Relaxed point defects in SnGeTe2 (R3m)

Each is one defect in a periodic cell, named by the atoms that it adds and removes. Nearby atoms may have rearranged, and its site needn't be the most stable one. Unless it was free, the lattice is the bulk crystal's, which may come from another functional.

Te in place of one Ge atom (Ge22Sn23Te47, charge +2), relaxed in r2SCAN+rVV10:
92
Lattice="0 2.4905 14.6658 12.9408 -2.4905 7.3329 10.784 11.2071 0" pbc="T T T"
Te 2.15 1.242 1.727
Te 10.776 8.71 1.724
Ge 4.328 2.475 3.637
Ge 6.451 6.231 3.649
Ge 10.784 6.238 3.628
Ge 12.96 9.955 3.628
Ge 8.645 2.534 3.663
Te 8.621 0 5.149
Te 8.611 7.463 5.146
Te 12.937 7.462 5.147
Te 17.238 7.47 5.141
Te 10.777 11.199 5.146
Te 4.313 -0.011 5.15
Te 6.462 3.728 5.154
Te 10.773 3.744 5.162
Sn 2.17 1.247 7.243
Sn 15.102 1.245 7.293
Sn 6.458 1.258 7.295
Sn 10.77 1.253 7.285
Sn 4.309 4.978 7.289
Sn 8.628 4.99 7.297
Sn 12.955 4.976 7.294
Sn 17.27 4.964 7.29
Sn 10.782 8.696 7.263
Sn 15.131 8.668 7.272
Sn 19.403 8.727 7.324
Te 4.299 2.471 9.042
Te 17.25 2.486 9.047
Te 8.596 9.938 9.022
Te 12.982 9.931 9.004
Te 10.758 -1.251 9.052
Te 8.619 2.482 9.051
Te 12.939 2.479 9.055
Te 6.449 6.227 9.056
Te 10.773 6.216 9.054
Te 15.096 6.207 9.061
Te 19.397 6.219 9.052
Te 17.222 9.942 9.058
Ge 10.756 3.733 10.941
Ge 15.06 3.702 10.929
Ge 2.161 3.826 10.946
Ge 8.614 7.418 10.934
Ge 15.148 11.211 10.947
Ge 8.653 0.01 10.968
Ge 12.958 0.011 10.973
Ge 6.464 3.732 10.953
Ge 12.987 7.446 10.965
Ge 17.27 7.461 10.968
Ge 21.584 7.481 10.963
Te 10.803 11.231 10.995
Te 6.457 1.236 12.473
Te 10.78 1.243 12.479
Te 15.083 1.248 12.479
Te 4.307 4.981 12.472
Te 8.609 4.96 12.476
Te 12.929 4.95 12.474
Te 17.247 4.964 12.491
Te 6.46 8.704 12.48
Te 15.098 8.702 12.484
Te 19.402 8.713 12.482
Te 10.786 8.563 12.569
Te 13.012 12.504 12.562
Sn 8.638 2.471 14.609
Sn 12.945 2.533 14.615
Sn 6.466 6.229 14.624
Sn 10.776 6.212 14.642
Sn 15.081 6.246 14.619
Sn 19.36 6.2 14.577
Sn 12.951 9.958 14.645
Sn 17.267 9.963 14.619
Sn 21.558 9.96 14.591
Sn 4.336 2.5 14.677
Sn 8.626 9.947 14.663
Te 12.925 0.044 16.341
Te 6.468 3.726 16.378
Te 10.765 3.716 16.373
Te 15.081 3.729 16.383
Te 8.625 7.435 16.388
Te 12.911 7.448 16.382
Te 17.243 7.469 16.374
Te 15.094 11.203 16.39
Te 19.403 11.205 16.381
Ge 6.486 1.248 18.282
Ge 10.767 1.28 18.291
Ge 12.962 5.011 18.309
Ge 17.278 4.984 18.301
Ge 15.105 8.719 18.309
Ge 19.385 8.673 18.265
Te 12.926 2.493 19.811
Te 15.085 6.221 19.819
Te 21.426 10.017 19.914
Sn 12.946 0.013 21.979
